Relaxed structures from a DFT study of the reaction SiH3* → SiH2* + H* (further dissociation; following SiH4 → SiH3* + H*; the grafted Si is bonded to three Mo of the surface) on bare Mo(110)

They can include metastable forms and reference structures, such as a clean host or a free molecule. Learned potentials proposed many of the starting structures, and made any amorphous part.

A slab (H4Mo64Si), relaxed in r2SCAN+rVV10 with the first 32 atoms held:
69
Lattice="10.8912 0 0 -3.6304 10.2683 0 0 0 22.5" pbc="T T F"
Mo 0.908 1.284 6
Mo 3.63 1.284 6
Mo 6.353 1.284 6
Mo 9.076 1.284 6
Mo 0 3.851 6
Mo 2.723 3.851 6
Mo 5.446 3.851 6
Mo 8.168 3.851 6
Mo -0.908 6.418 6
Mo 1.815 6.418 6
Mo 4.538 6.418 6
Mo 7.261 6.418 6
Mo -1.815 8.985 6
Mo 0.908 8.985 6
Mo 3.63 8.985 6
Mo 6.353 8.985 6
Mo 0 0 8.223
Mo 2.723 0 8.223
Mo 5.446 0 8.223
Mo 8.168 0 8.223
Mo -0.908 2.567 8.223
Mo 1.815 2.567 8.223
Mo 4.538 2.567 8.223
Mo 7.261 2.567 8.223
Mo -1.815 5.134 8.223
Mo 0.908 5.134 8.223
Mo 3.63 5.134 8.223
Mo 6.353 5.134 8.223
Mo -2.723 7.701 8.223
Mo 0 7.701 8.223
Mo 2.723 7.701 8.223
Mo 5.446 7.701 8.223
Mo 3.62 1.25 10.426
Mo -0.006 3.854 10.445
Mo 5.436 3.852 10.437
Mo 7.284 6.434 10.435
Mo 0.913 8.98 10.448
Mo 3.625 8.984 10.448
Mo 0.904 1.287 10.469
Mo 6.354 1.286 10.464
Mo 9.071 1.286 10.454
Mo 2.717 3.833 10.459
Mo 8.162 3.854 10.459
Mo -0.901 6.416 10.45
Mo 1.823 6.409 10.458
Mo 4.551 6.417 10.458
Mo -1.817 8.973 10.458
Mo 6.349 8.99 10.463
Mo -0.001 0.016 12.588
Mo 8.172 0.01 12.602
Mo 4.546 2.531 12.632
Mo 7.272 2.543 12.624
Mo 1.784 2.588 12.595
Mo 9.962 2.57 12.598
Mo -1.779 5.125 12.595
Mo 0.88 5.136 12.604
Mo 6.387 5.134 12.614
Mo -2.71 7.712 12.57
Mo 0.011 7.715 12.587
Mo 2.719 7.71 12.607
Mo 5.439 7.718 12.572
Mo 1.862 10.244 12.596
Mo -0.874 10.264 12.593
Mo 3.561 5.189 12.668
H 3.113 1.658 13.68
Si 5.019 4.126 14.494
H 3.717 5.243 14.507
H 6.278 5.226 14.464
H 5.043 3.947 15.968

A slab (H4Mo64Si), relaxed in r2SCAN+rVV10 with the first 32 atoms held:
69
Lattice="10.8912 0 0 -3.6304 10.2683 0 0 0 22.5" pbc="T T F"
Mo 0.908 1.284 6
Mo 3.63 1.284 6
Mo 6.353 1.284 6
Mo 9.076 1.284 6
Mo 0 3.851 6
Mo 2.723 3.851 6
Mo 5.446 3.851 6
Mo 8.168 3.851 6
Mo -0.908 6.418 6
Mo 1.815 6.418 6
Mo 4.538 6.418 6
Mo 7.261 6.418 6
Mo -1.815 8.985 6
Mo 0.908 8.985 6
Mo 3.63 8.985 6
Mo 6.353 8.985 6
Mo 0 0 8.223
Mo 2.723 0 8.223
Mo 5.446 0 8.223
Mo 8.168 0 8.223
Mo -0.908 2.567 8.223
Mo 1.815 2.567 8.223
Mo 4.538 2.567 8.223
Mo 7.261 2.567 8.223
Mo -1.815 5.134 8.223
Mo 0.908 5.134 8.223
Mo 3.63 5.134 8.223
Mo 6.353 5.134 8.223
Mo -2.723 7.701 8.223
Mo 0 7.701 8.223
Mo 2.723 7.701 8.223
Mo 5.446 7.701 8.223
Mo 0.902 1.286 10.449
Mo 3.603 1.262 10.426
Mo 0.002 3.845 10.448
Mo 5.45 3.841 10.435
Mo 7.27 6.444 10.434
Mo 3.637 8.979 10.446
Mo 6.339 1.272 10.458
Mo 9.065 1.288 10.458
Mo 2.724 3.852 10.464
Mo 8.164 3.863 10.456
Mo -0.901 6.416 10.463
Mo 1.819 6.414 10.455
Mo 4.544 6.412 10.459
Mo -1.825 8.979 10.457
Mo 0.914 8.983 10.467
Mo 6.35 8.99 10.451
Mo 0.009 0.013 12.587
Mo 2.71 0.026 12.593
Mo -0.896 2.566 12.607
Mo 1.776 2.606 12.596
Mo 4.502 2.561 12.632
Mo -1.798 5.133 12.572
Mo 0.913 5.142 12.602
Mo 3.606 5.135 12.623
Mo 6.343 5.164 12.613
Mo -2.717 7.717 12.569
Mo 0.012 7.707 12.589
Mo 2.733 7.68 12.595
Mo 5.426 7.729 12.597
Mo 1.847 10.246 12.596
Mo 4.549 10.24 12.606
Mo 7.335 2.52 12.668
H 4.156 0.92 13.681
H 7.332 2.68 14.505
Si 5.846 3.541 14.492
H 6.458 5.101 14.46
H 5.678 3.51 15.968

A slab (H4Mo64Si), relaxed in r2SCAN+rVV10 with the first 32 atoms held:
69
Lattice="10.8912 0 0 -3.6304 10.2683 0 0 0 22.5" pbc="T T F"
Mo 0.908 1.284 6
Mo 3.63 1.284 6
Mo 6.353 1.284 6
Mo 9.076 1.284 6
Mo 0 3.851 6
Mo 2.723 3.851 6
Mo 5.446 3.851 6
Mo 8.168 3.851 6
Mo -0.908 6.418 6
Mo 1.815 6.418 6
Mo 4.538 6.418 6
Mo 7.261 6.418 6
Mo -1.815 8.985 6
Mo 0.908 8.985 6
Mo 3.63 8.985 6
Mo 6.353 8.985 6
Mo 0 0 8.223
Mo 2.723 0 8.223
Mo 5.446 0 8.223
Mo 8.168 0 8.223
Mo -0.908 2.567 8.223
Mo 1.815 2.567 8.223
Mo 4.538 2.567 8.223
Mo 7.261 2.567 8.223
Mo -1.815 5.134 8.223
Mo 0.908 5.134 8.223
Mo 3.63 5.134 8.223
Mo 6.353 5.134 8.223
Mo -2.723 7.701 8.223
Mo 0 7.701 8.223
Mo 2.723 7.701 8.223
Mo 5.446 7.701 8.223
Mo 0.9 1.285 10.442
Mo 6.341 1.291 10.427
Mo 8.184 3.867 10.429
Mo 4.534 6.425 10.443
Mo 0.897 8.964 10.429
Mo 6.353 8.985 10.449
Mo 3.632 1.276 10.458
Mo 9.072 1.285 10.463
Mo 0.001 3.847 10.462
Mo 2.729 3.846 10.462
Mo 5.452 3.853 10.458
Mo -0.911 6.419 10.46
Mo 1.819 6.418 10.462
Mo 7.257 6.421 10.459
Mo -1.819 8.988 10.459
Mo 3.628 8.989 10.463
Mo -0.001 0.012 12.585
Mo 2.718 0.01 12.579
Mo -0.888 2.566 12.597
Mo 1.807 2.573 12.616
Mo 7.273 2.57 12.625
Mo 3.621 5.141 12.617
Mo 6.343 5.134 12.578
Mo 9.067 5.142 12.584
Mo 0.873 5.159 12.586
Mo -0.009 7.706 12.584
Mo 2.73 7.682 12.598
Mo 5.432 7.699 12.585
Mo 8.166 7.702 12.588
Mo 4.585 10.235 12.595
Mo 1.815 10.255 12.626
Mo 4.521 2.579 12.692
H 3.222 3.497 13.759
H 7.57 2.179 14.405
H 2.285 10.106 14.406
Si 5.976 1.55 14.524
H 6.005 1.527 16.009

A slab (H4Mo64Si), relaxed in r2SCAN+rVV10 with the first 32 atoms held:
69
Lattice="10.8912 0 0 -3.6304 10.2683 0 0 0 22.5" pbc="T T F"
Mo 0.908 1.284 6
Mo 3.63 1.284 6
Mo 6.353 1.284 6
Mo 9.076 1.284 6
Mo 0 3.851 6
Mo 2.723 3.851 6
Mo 5.446 3.851 6
Mo 8.168 3.851 6
Mo -0.908 6.418 6
Mo 1.815 6.418 6
Mo 4.538 6.418 6
Mo 7.261 6.418 6
Mo -1.815 8.985 6
Mo 0.908 8.985 6
Mo 3.63 8.985 6
Mo 6.353 8.985 6
Mo 0 0 8.223
Mo 2.723 0 8.223
Mo 5.446 0 8.223
Mo 8.168 0 8.223
Mo -0.908 2.567 8.223
Mo 1.815 2.567 8.223
Mo 4.538 2.567 8.223
Mo 7.261 2.567 8.223
Mo -1.815 5.134 8.223
Mo 0.908 5.134 8.223
Mo 3.63 5.134 8.223
Mo 6.353 5.134 8.223
Mo -2.723 7.701 8.223
Mo 0 7.701 8.223
Mo 2.723 7.701 8.223
Mo 5.446 7.701 8.223
Mo 0.904 1.286 10.44
Mo 6.351 1.299 10.438
Mo 0.01 3.851 10.447
Mo 8.188 3.869 10.429
Mo 4.536 6.427 10.445
Mo 0.896 8.961 10.426
Mo 3.634 1.278 10.455
Mo 9.073 1.283 10.464
Mo 2.735 3.846 10.46
Mo 5.452 3.857 10.461
Mo -0.906 6.422 10.459
Mo 1.821 6.416 10.459
Mo 7.258 6.419 10.458
Mo -1.823 8.986 10.455
Mo 3.626 8.987 10.463
Mo 6.35 8.989 10.457
Mo 2.712 0.003 12.578
Mo -0.872 2.568 12.601
Mo 1.823 2.563 12.618
Mo 7.279 2.588 12.634
Mo 0.87 5.139 12.575
Mo 3.618 5.145 12.617
Mo 6.345 5.123 12.587
Mo 9.048 5.133 12.584
Mo -0.018 7.693 12.573
Mo 2.74 7.677 12.596
Mo 5.427 7.715 12.585
Mo 8.168 7.69 12.593
Mo 1.784 10.223 12.611
Mo -3.612 10.266 12.581
Mo 4.57 10.265 12.647
Mo 4.535 2.579 12.697
H 8.623 1.745 13.712
H 3.227 3.498 13.761
H 2.094 10.03 14.41
Si 6.007 1.444 14.482
H 6.228 1.417 15.952

A slab (H4Mo64Si), relaxed in r2SCAN+rVV10 with the first 32 atoms held:
69
Lattice="10.8912 0 0 -3.6304 10.2683 0 0 0 22.5" pbc="T T F"
Mo 0.908 1.284 6
Mo 3.63 1.284 6
Mo 6.353 1.284 6
Mo 9.076 1.284 6
Mo 0 3.851 6
Mo 2.723 3.851 6
Mo 5.446 3.851 6
Mo 8.168 3.851 6
Mo -0.908 6.418 6
Mo 1.815 6.418 6
Mo 4.538 6.418 6
Mo 7.261 6.418 6
Mo -1.815 8.985 6
Mo 0.908 8.985 6
Mo 3.63 8.985 6
Mo 6.353 8.985 6
Mo 0 0 8.223
Mo 2.723 0 8.223
Mo 5.446 0 8.223
Mo 8.168 0 8.223
Mo -0.908 2.567 8.223
Mo 1.815 2.567 8.223
Mo 4.538 2.567 8.223
Mo 7.261 2.567 8.223
Mo -1.815 5.134 8.223
Mo 0.908 5.134 8.223
Mo 3.63 5.134 8.223
Mo 6.353 5.134 8.223
Mo -2.723 7.701 8.223
Mo 0 7.701 8.223
Mo 2.723 7.701 8.223
Mo 5.446 7.701 8.223
Mo 0.906 1.283 10.438
Mo 6.349 1.293 10.421
Mo 8.187 3.874 10.424
Mo 4.535 6.428 10.442
Mo 0.896 8.962 10.431
Mo 3.634 1.279 10.459
Mo 9.077 1.283 10.468
Mo 0.003 3.845 10.46
Mo 2.734 3.844 10.463
Mo 5.448 3.853 10.465
Mo -0.908 6.43 10.455
Mo 1.82 6.413 10.46
Mo 7.254 6.423 10.458
Mo -1.825 8.987 10.458
Mo 3.625 8.989 10.457
Mo 6.346 8.992 10.457
Mo -0.005 0.021 12.586
Mo 2.706 0.007 12.577
Mo 8.191 0.013 12.633
Mo -0.865 2.552 12.605
Mo 1.827 2.571 12.618
Mo 7.283 2.599 12.637
Mo 0.878 5.147 12.581
Mo 3.617 5.135 12.622
Mo 6.308 5.149 12.581
Mo 9.047 5.141 12.597
Mo -0.025 7.691 12.57
Mo 2.733 7.675 12.596
Mo 5.414 7.721 12.583
Mo 8.157 7.691 12.592
Mo 1.795 10.239 12.61
Mo 4.565 2.563 12.697
H 8.704 3.481 13.698
H 3.243 3.49 13.753
H 2.021 10.02 14.414
Si 6.197 1.372 14.482
H 6.307 1.354 15.966
